Relaxed structures: Cmcm Y3Ge4(001) on Im-3m W(110)

2 cells of Y3Ge4(001) on 6 of W(110), with [1-10] along [1-1-1]; the film is strained by +1.9% and −3.9% in the plane and +1.0% along its normal. The learned potential PET-MAD placed the film on the substrate, for up to three pairs of terminations. DFT then relaxed up to 6 Å on each side of the interface, with the rest of the substrate held and the rest of the film rigid, and the same atoms of each slab alone.

The interface (16 Ge, 36 W and 12 Y atoms), relaxed in r2SCAN+rVV10:
64
Lattice="5.4713 0 0 -2.7356 7.7376 0 0 0 40.32" pbc="T T F"
W 0.913 1.292 7.225
W 3.648 1.292 7.225
W 0.001 3.872 7.225
W 2.737 3.872 7.225
W -0.911 6.451 7.225
W 1.825 6.451 7.225
W 0.001 0.001 9.376
W 2.737 0.001 9.376
W -0.911 2.58 9.376
W 1.825 2.58 9.376
W -1.823 5.16 9.376
W 0.913 5.16 9.376
W 0.912 1.29 11.604
W 3.648 1.29 11.604
W 0 3.869 11.604
W 2.736 3.869 11.604
W -0.912 6.448 11.604
W 1.824 6.448 11.604
W 2.739 0 13.828
W -0.912 2.581 13.836
W 1.822 2.582 13.835
W -1.822 5.152 13.834
W 0.909 5.155 13.842
W -2.728 7.727 13.836
W 3.659 1.292 16.033
W 0.921 1.293 16.056
W 0.003 3.868 16.105
W 2.721 3.861 16.082
W -0.898 6.432 16.068
W 1.818 6.433 16.072
W 0.02 0.005 18.21
W 2.758 0.003 18.212
W 3.639 5.176 18.225
W 4.539 2.546 18.285
W 1.86 2.562 18.291
W 0.901 5.157 18.501
Ge -1.18 6.769 20.308
Ge 0.456 2.914 20.455
Y 4.292 0.266 20.927
Y 3.176 4.004 20.947
Ge 0.572 5.24 21.59
Ge 2.755 1.78 22.883
Y -1.17 6.768 23.501
Y 0.131 2.913 23.593
Ge 4.359 0.108 23.91
Ge 2.842 4.162 23.92
Ge 0.278 0.764 25.906
Y 2.886 1.856 25.905
Ge -1.09 4.633 25.906
Y 1.518 5.725 25.905
Ge 4.254 0.192 27.917
Ge 2.886 4.061 27.917
Y 0.126 2.922 28.124
Y -1.242 6.791 28.124
Ge 2.429 1.635 29.509
Ge 1.062 5.504 29.509
Y 4.738 0.351 30.871
Y 3.37 4.219 30.871
Ge 0.613 3.085 31.086
Ge -0.755 6.954 31.086
Y 1.941 1.393 33.094
Ge -0.782 2.563 33.131
Y 0.574 5.262 33.094
Ge -2.15 6.432 33.131

The strained slab of Cmcm Y3Ge4(001) alone (16 Ge and 12 Y atoms), relaxed in r2SCAN+rVV10:
28
Lattice="5.4713 0 0 -2.7356 7.7376 0 0 0 25.92" pbc="T T F"
Ge 0.454 2.921 6.63
Ge -0.914 6.791 6.629
Y 4.643 0.21 7.189
Y 3.276 4.079 7.189
Ge 2.026 1.337 7.894
Ge 0.658 5.206 7.892
Y 0.163 2.825 9.823
Y -1.204 6.694 9.823
Ge 4.303 0.122 10.104
Ge 2.936 3.991 10.104
Ge 0.323 0.695 12.038
Y 2.931 1.787 12.037
Ge -1.045 4.564 12.038
Y 1.563 5.656 12.037
Ge 4.299 0.123 14.049
Ge 2.931 3.992 14.049
Y 0.171 2.853 14.256
Y -1.197 6.722 14.256
Ge 2.474 1.566 15.641
Ge 1.106 5.435 15.641
Y 4.783 0.282 17.003
Y 3.415 4.151 17.003
Ge 0.658 3.016 17.218
Ge -0.71 6.885 17.218
Y 1.986 1.324 19.226
Y 0.618 5.193 19.226
Ge -0.737 2.494 19.263
Ge -2.105 6.363 19.263

The interface (16 Ge, 36 W and 12 Y atoms), relaxed in r2SCAN+rVV10:
64
Lattice="5.4713 0 0 -2.7356 7.7376 0 0 0 40.32" pbc="T T F"
W 0.913 1.292 7.084
W 3.648 1.292 7.084
W 0.001 3.872 7.084
W 2.737 3.872 7.084
W -0.911 6.451 7.084
W 1.825 6.451 7.084
W 0.001 0.001 9.235
W 2.737 0.001 9.235
W -0.911 2.58 9.235
W 1.825 2.58 9.235
W -1.823 5.16 9.235
W 0.913 5.16 9.235
W 0.912 1.29 11.463
W 3.648 1.29 11.463
W 0 3.869 11.463
W 2.736 3.869 11.463
W -0.912 6.448 11.463
W 1.824 6.448 11.463
W 5.463 0.005 13.693
W -0.913 2.585 13.694
W 1.825 2.579 13.699
W 0.915 5.152 13.698
W 3.646 5.154 13.694
W -0.003 7.734 13.688
W 0.915 1.296 15.929
W 3.64 1.296 15.921
W 0.005 3.878 15.944
W -0.92 6.441 15.893
W 1.824 6.436 15.923
W 2.732 3.866 15.958
W 4.541 2.537 18.108
W -0.025 7.729 18.052
W 2.713 7.733 18.097
W 1.811 2.581 18.216
W -1.796 5.178 18.176
W 0.895 5.17 18.185
Ge 3.852 0.965 20.191
Ge 2.418 4.481 20.305
Y -1.425 7.283 20.716
Y -0.217 3.603 20.788
Y 2.781 2.501 22.694
Y 1.438 6.377 22.725
Ge 0.2 1.415 22.804
Ge -1.167 5.343 22.908
Ge 4.156 0.826 24.746
Ge 2.768 4.687 24.781
Y 0.031 3.556 24.968
Y -1.328 7.452 24.989
Ge 2.395 2.304 26.343
Ge 1.027 6.172 26.343
Y 4.701 1.042 27.718
Y 3.334 4.911 27.718
Ge 0.576 3.773 27.924
Ge -0.792 7.641 27.924
Y 1.943 2.099 29.895
Y 0.575 5.968 29.895
Ge -0.933 3.175 29.974
Ge -2.3 7.044 29.974
Ge 0.581 3.774 31.928
Ge -0.787 7.643 31.928
Y 4.668 1.036 32.174
Y 3.3 4.905 32.174
Ge 1.899 2.083 33.258
Ge 0.531 5.951 33.258

The strained slab of Cmcm Y3Ge4(001) alone (16 Ge and 12 Y atoms), relaxed in r2SCAN+rVV10:
28
Lattice="5.4713 0 0 -2.7356 7.7376 0 0 0 25.6" pbc="T T F"
Ge 4.209 0.898 6.538
Y 0.022 3.553 6.537
Ge 2.842 4.767 6.538
Y -1.346 7.422 6.537
Ge 0.195 1.434 8.555
Y 2.816 2.554 8.619
Ge -1.173 5.303 8.555
Y 1.448 6.423 8.619
Ge 4.143 0.853 10.632
Ge 2.775 4.721 10.632
Y 0.006 3.582 10.818
Y -1.362 7.45 10.818
Ge 2.359 2.312 12.171
Ge 0.991 6.18 12.171
Y 4.666 1.05 13.546
Y 3.298 4.919 13.546
Ge 0.54 3.78 13.752
Ge -0.828 7.649 13.752
Y 1.908 2.107 15.723
Y 0.54 5.976 15.723
Ge -0.968 3.183 15.802
Ge -2.336 7.052 15.802
Ge 0.545 3.782 17.756
Ge -0.822 7.65 17.756
Y 4.632 1.044 18.002
Y 3.264 4.913 18.002
Ge 1.863 2.09 19.086
Ge 0.495 5.959 19.086

The interface (16 Ge, 36 W and 12 Y atoms), relaxed in r2SCAN+rVV10:
64
Lattice="5.4713 0 0 -2.7356 7.7376 0 0 0 38.4" pbc="T T F"
W 0.913 1.292 6.544
W 3.648 1.292 6.544
W 0.001 3.872 6.544
W 2.737 3.872 6.544
W -0.911 6.451 6.544
W 1.825 6.451 6.544
W 0.001 0.001 8.695
W 2.737 0.001 8.695
W -0.911 2.58 8.695
W 1.825 2.58 8.695
W -1.823 5.16 8.695
W 0.913 5.16 8.695
W 0.912 1.29 10.923
W 3.648 1.29 10.923
W 0 3.869 10.923
W 2.736 3.869 10.923
W -0.912 6.448 10.923
W 1.824 6.448 10.923
W 1.825 2.578 13.155
W 4.558 2.581 13.151
W -1.823 5.158 13.161
W 0.914 5.156 13.157
W -2.732 7.735 13.152
W 0.006 7.729 13.157
W 0.915 1.28 15.361
W 3.657 1.287 15.382
W -0.015 3.864 15.385
W 2.743 3.871 15.416
W -0.923 6.438 15.411
W 1.841 6.438 15.398
W 0.875 5.137 17.531
W 0.06 0.03 17.608
W 2.771 0.028 17.56
W -0.88 2.559 17.614
W 1.793 2.555 17.55
W -1.818 5.173 17.779
Ge 1.553 6.474 19.535
Ge 3.028 2.876 19.683
Ge 4.661 1.139 20.216
Y 1.799 0.011 20.413
Y 0.432 3.925 20.407
Ge 3.297 5.108 20.771
Ge 0.605 1.787 22.583
Y 1.872 6.78 22.611
Y 3.234 2.848 22.663
Ge -0.701 5.641 22.679
Ge 4.601 1.19 24.622
Ge 3.233 5.059 24.622
Y 1.84 0.051 24.828
Y 0.473 3.92 24.828
Ge 2.786 2.652 26.193
Ge 1.418 6.521 26.193
Y -0.376 1.369 27.567
Y -1.744 5.238 27.567
Ge 2.332 0.232 27.752
Ge 0.964 4.1 27.752
Y 2.305 2.409 29.774
Ge -0.539 3.517 29.82
Y 0.938 6.278 29.774
Ge -1.907 7.386 29.82
Ge 2.304 0.193 31.845
Ge 0.936 4.061 31.845
Y -0.354 1.391 31.867
Y -1.722 5.26 31.867

The strained slab of Cmcm Y3Ge4(001) alone (16 Ge and 12 Y atoms), relaxed in r2SCAN+rVV10:
28
Lattice="5.4713 0 0 -2.7356 7.7376 0 0 0 25.6" pbc="T T F"
Ge 3.14 2.777 6.564
Ge 1.772 6.646 6.564
Y 1.91 0.024 7.661
Ge 4.693 1.171 7.732
Y 0.542 3.893 7.661
Ge 3.326 5.04 7.732
Ge 0.657 1.711 9.815
Ge -0.711 5.579 9.814
Y 3.265 2.82 9.888
Y 1.897 6.689 9.888
Ge 4.646 1.138 11.847
Ge 3.278 5.007 11.847
Y 1.885 0 12.053
Y 0.518 3.869 12.053
Ge 2.831 2.6 13.418
Ge 1.463 6.469 13.418
Y -0.331 1.317 14.793
Y -1.699 5.186 14.793
Ge 2.377 0.18 14.977
Ge 1.009 4.049 14.977
Y 2.35 2.358 16.999
Ge -0.494 3.465 17.045
Y 0.983 6.227 16.999
Ge -1.862 7.334 17.045
Ge 2.349 0.141 19.07
Y -0.309 1.339 19.092
Ge 0.981 4.01 19.07
Y -1.677 5.208 19.092
